Relaxed structures: 4H SiC(10-10) on Pna21 ZnSiN2(100)

2 cells of SiC(10-10) on 2 of ZnSiN2(100), with [1-210] along [010]; the film is strained by +1.6% and −0.2% in the plane and −0.2% along its normal. The learned potential PET-MAD placed the film on the substrate, for up to three pairs of terminations. DFT then relaxed up to 6 Å on each side of the interface, with the rest of the substrate held and the rest of the film rigid, and the same atoms of each slab alone.

The interface (56 C, 56 N, 84 Si and 28 Zn atoms), relaxed in r2SCAN+rVV10:
224
Lattice="0 6.2443 0 -10.0373 0 0 0 0 50.4" pbc="T T F"
N -9.549 5.348 7.354
N -4.53 5.348 7.354
Zn -7.686 5.465 7.59
Zn -2.667 5.465 7.59
N -9.266 2.506 7.664
N -4.248 2.506 7.664
Si -7.652 2.41 7.913
Si -2.633 2.41 7.913
N -6.741 3.793 8.132
N -1.723 3.793 8.132
Zn -5.02 0.754 8.182
Zn -0.002 0.754 8.182
Si -10 3.984 8.207
Si -4.982 3.984 8.207
N -7.02 0.945 8.474
N -2.002 0.945 8.474
N -9.576 4.049 9.958
N -4.557 4.049 9.958
N -9.261 0.621 10.239
N -4.242 0.621 10.239
Si -7.542 0.767 10.175
Si -2.523 0.767 10.175
Zn -7.548 3.928 10.158
Zn -2.53 3.928 10.158
N -6.748 5.623 10.812
N -1.73 5.623 10.812
Zn -10.026 2.342 10.937
Zn -5.007 2.342 10.937
Si -10.021 5.458 10.885
Si -5.003 5.458 10.885
N -7.044 2.179 11.073
N -2.026 2.179 11.073
N -9.561 5.296 12.567
N -4.543 5.296 12.567
Zn -7.528 5.467 12.694
Zn -2.509 5.467 12.694
Si -7.531 2.341 12.751
Si -2.513 2.341 12.751
N -9.267 2.505 12.839
N -4.248 2.505 12.839
N -6.757 3.739 13.422
N -1.739 3.739 13.422
Si -5.022 3.903 13.51
Si -0.003 3.903 13.51
Zn -5.018 0.777 13.567
Zn 0 0.777 13.567
N -7.052 0.948 13.694
N -2.033 0.948 13.694
N -9.561 4.071 15.182
N -4.543 4.071 15.182
Zn -7.528 3.899 15.309
Zn -2.509 3.899 15.309
Si -7.531 0.781 15.365
Si -2.513 0.781 15.365
N -9.267 0.617 15.454
N -4.248 0.617 15.454
N -6.757 5.627 16.036
N -1.739 5.627 16.036
Si -5.022 5.463 16.125
Si -0.003 5.463 16.125
Zn -5.018 2.345 16.181
Zn 0 2.345 16.181
N -7.052 2.174 16.308
N -2.033 2.174 16.308
N -9.561 5.296 17.796
N -4.543 5.296 17.796
Zn -7.528 5.467 17.923
Zn -2.509 5.467 17.923
Si -7.531 2.341 17.98
Si -2.513 2.341 17.98
N -9.267 2.505 18.068
N -4.248 2.505 18.068
N -6.757 3.739 18.651
N -1.739 3.739 18.651
Si -5.022 3.903 18.739
Si -0.003 3.903 18.739
Zn -5.018 0.777 18.796
Zn 0 0.777 18.796
N -7.052 0.948 18.923
N -2.033 0.948 18.923
N -9.553 4.033 20.401
N -4.518 4.063 20.416
Zn -7.548 3.879 20.505
Si -2.505 0.745 20.635
Si -7.526 0.762 20.571
Zn -2.47 3.893 20.625
N -9.248 0.59 20.669
N -4.259 0.635 20.683
N -6.739 5.597 21.217
N -1.713 5.609 21.189
Zn -0.077 2.301 21.328
Si -0.036 5.437 21.32
Si -4.995 5.463 21.328
Zn -4.972 2.374 21.384
N -6.996 2.165 21.514
N -2.105 2.109 21.681
N -9.527 5.245 22.973
Zn -7.57 5.394 23.018
N -4.588 5.363 23.019
Si -7.575 2.234 23.128
N -9.285 2.407 23.147
Si -2.519 2.484 23.384
N -4.29 2.628 23.503
Zn -5.046 0.859 23.74
N -1.691 3.891 23.73
Si -0.007 3.815 23.842
Zn -0.085 0.705 23.93
N -7.027 0.818 24.013
N -6.854 3.655 23.989
Si -5.073 4.09 24.028
Zn -2.377 5.535 24.503
N -2.086 1.329 24.671
Si -7.587 0.524 25.641
C -9.423 3.651 25.621
Si -7.574 3.66 25.635
C -9.374 0.464 25.775
C -1.89 1.866 26.198
Si -5.06 5.004 26.344
Si -0.002 2.022 26.429
C -6.929 2.077 26.505
C -1.911 5.104 26.49
C -6.916 5.183 26.466
Si -0.04 5.176 26.503
Si -5.146 1.976 26.73
C -4.409 0.378 27.209
Si -2.501 3.511 27.155
Si -2.496 0.393 27.256
C -4.4 3.518 27.312
C -9.467 2.041 28.249
Si -7.575 5.154 28.236
Si -7.592 2.038 28.281
C -9.448 5.133 28.287
C -1.923 3.516 29.031
Si -5.054 0.425 29.088
C -6.93 0.462 29.105
C -1.928 0.457 29.076
Si -0.039 0.457 29.102
C -6.922 3.591 29.113
Si -5.042 3.556 29.111
Si -0.044 3.578 29.113
C -4.421 5.121 29.949
Si -2.52 5.11 29.925
C -4.428 1.988 29.959
Si -2.53 1.998 29.958
C -9.459 0.448 30.881
Si -7.567 0.446 30.876
C -9.459 3.57 30.881
Si -7.567 3.568 30.876
Si -5.056 2.007 31.745
Si -5.056 5.13 31.745
C -6.942 2.007 31.752
C -1.923 2.009 31.751
Si -0.037 2.008 31.758
C -6.942 5.13 31.752
C -1.923 5.131 31.751
Si -0.037 5.13 31.758
C -4.44 0.448 32.622
Si -2.548 0.448 32.628
C -4.44 3.57 32.622
Si -2.548 3.57 32.628
C -9.459 2.009 33.537
Si -7.567 2.007 33.531
C -9.459 5.131 33.537
Si -7.567 5.129 33.531
C -6.942 0.446 34.408
Si -5.056 0.446 34.401
C -1.923 0.448 34.406
Si -0.037 0.447 34.414
C -6.942 3.568 34.408
Si -5.056 3.568 34.401
C -1.923 3.57 34.406
Si -0.037 3.569 34.414
C -4.44 2.009 35.277
Si -2.548 2.009 35.283
C -4.44 5.131 35.277
Si -2.548 5.131 35.283
C -9.459 0.448 36.193
Si -7.567 0.446 36.187
C -9.459 3.57 36.193
Si -7.567 3.568 36.187
C -6.942 2.007 37.063
Si -5.056 2.007 37.056
C -1.923 2.009 37.062
Si -0.037 2.008 37.069
C -6.942 5.13 37.063
Si -5.056 5.13 37.056
C -1.923 5.131 37.062
Si -0.037 5.13 37.069
C -4.44 0.448 37.933
Si -2.548 0.448 37.939
C -4.44 3.57 37.933
Si -2.548 3.57 37.939
C -9.452 2.009 38.85
Si -7.536 2.008 38.85
C -9.452 5.131 38.85
Si -7.536 5.13 38.85
C -6.942 0.447 39.699
Si -5.057 0.448 39.727
C -1.903 0.449 39.748
Si -0.023 0.448 39.684
C -6.942 3.569 39.699
Si -5.057 3.57 39.727
C -1.903 3.571 39.748
Si -0.023 3.57 39.684
C -4.438 2.009 40.584
Si -2.595 2.01 40.562
C -4.438 5.131 40.584
Si -2.595 5.133 40.562
C -9.425 0.448 41.488
C -9.425 3.57 41.488
Si -7.497 0.448 41.557
Si -7.497 3.57 41.557
Si -10.033 2.008 42.221
Si -10.033 5.13 42.221
C -6.928 2.008 42.27
C -6.928 5.131 42.27
Si -5.134 2.014 42.498
C -1.812 2.011 42.5
Si -5.134 5.137 42.498
C -1.812 5.133 42.5
Si -2.662 0.451 43.046
Si -2.662 3.573 43.046
C -4.371 0.453 43.096
C -4.371 3.575 43.096

The strained slab of 4H SiC(10-10) alone (56 C and 56 Si atoms), relaxed in r2SCAN+rVV10:
112
Lattice="0 6.2443 0 -10.0373 0 0 0 0 30.72" pbc="T T F"
C -9.398 0.41 6.654
Si -7.68 0.41 6.693
C -9.398 3.532 6.654
Si -7.68 3.532 6.693
C -6.826 1.971 7.256
Si -0.125 1.971 7.276
C -6.826 5.093 7.256
Si -0.125 5.093 7.276
C -1.967 1.971 7.447
C -1.967 5.093 7.447
Si -4.986 1.971 7.532
Si -4.986 5.093 7.532
Si -2.511 0.41 8.218
Si -2.511 3.532 8.218
C -4.413 0.41 8.289
C -4.413 3.532 8.289
C -9.485 1.971 9.157
Si -7.62 1.971 9.167
C -9.485 5.093 9.157
Si -7.62 5.093 9.167
C -6.951 0.409 10.018
Si -0.06 0.41 10.036
C -6.951 3.532 10.018
Si -0.06 3.532 10.036
Si -5.072 0.41 10.078
C -1.943 0.41 10.057
Si -5.072 3.532 10.078
C -1.943 3.532 10.057
C -4.451 1.971 10.921
Si -2.542 1.971 10.915
C -4.451 5.093 10.921
Si -2.542 5.093 10.915
C -9.479 0.41 11.832
Si -7.587 0.409 11.827
C -9.479 3.533 11.832
Si -7.587 3.531 11.827
C -6.962 1.97 12.703
Si -5.076 1.97 12.696
C -1.943 1.972 12.701
Si -0.057 1.971 12.709
C -6.962 5.092 12.703
Si -5.076 5.092 12.696
C -1.943 5.094 12.701
Si -0.057 5.093 12.709
C -4.46 0.41 13.572
Si -2.568 0.411 13.578
C -4.46 3.533 13.572
Si -2.568 3.533 13.578
C -9.479 1.971 14.488
Si -7.587 1.97 14.482
C -9.479 5.094 14.488
Si -7.587 5.092 14.482
C -6.962 0.409 15.359
Si -5.076 0.409 15.352
C -1.943 0.411 15.357
Si -0.057 0.409 15.365
C -6.962 3.531 15.359
Si -5.076 3.531 15.352
C -1.943 3.533 15.357
Si -0.057 3.532 15.365
C -4.46 1.971 16.228
Si -2.568 1.972 16.234
C -4.46 5.094 16.228
Si -2.568 5.094 16.234
C -9.479 0.41 17.143
Si -7.587 0.409 17.138
C -9.479 3.533 17.143
Si -7.587 3.531 17.138
C -6.962 1.97 18.014
Si -5.076 1.97 18.007
C -1.943 1.972 18.012
Si -0.057 1.971 18.02
C -6.962 5.092 18.014
Si -5.076 5.092 18.007
C -1.943 5.094 18.012
Si -0.057 5.093 18.02
C -4.46 0.41 18.884
Si -2.568 0.411 18.889
C -4.46 3.533 18.884
Si -2.568 3.533 18.889
C -9.472 1.972 19.801
Si -7.556 1.971 19.801
C -9.472 5.094 19.801
Si -7.556 5.093 19.801
C -6.962 0.41 20.65
Si -0.043 0.411 20.634
C -6.962 3.532 20.65
Si -0.043 3.533 20.634
Si -5.077 0.411 20.678
C -1.923 0.412 20.698
Si -5.077 3.533 20.678
C -1.923 3.534 20.698
C -4.458 1.971 21.535
Si -2.615 1.973 21.513
C -4.458 5.093 21.535
Si -2.615 5.096 21.513
C -9.445 0.411 22.439
C -9.445 3.533 22.439
Si -7.517 0.411 22.508
Si -7.517 3.533 22.508
C -6.948 1.971 23.221
Si -0.016 1.971 23.172
C -6.948 5.093 23.221
Si -0.016 5.093 23.172
Si -5.154 1.977 23.448
Si -5.154 5.099 23.448
C -1.833 1.974 23.451
C -1.833 5.096 23.451
C -4.391 0.416 24.047
Si -2.682 0.413 23.997
C -4.391 3.538 24.047
Si -2.682 3.536 23.997
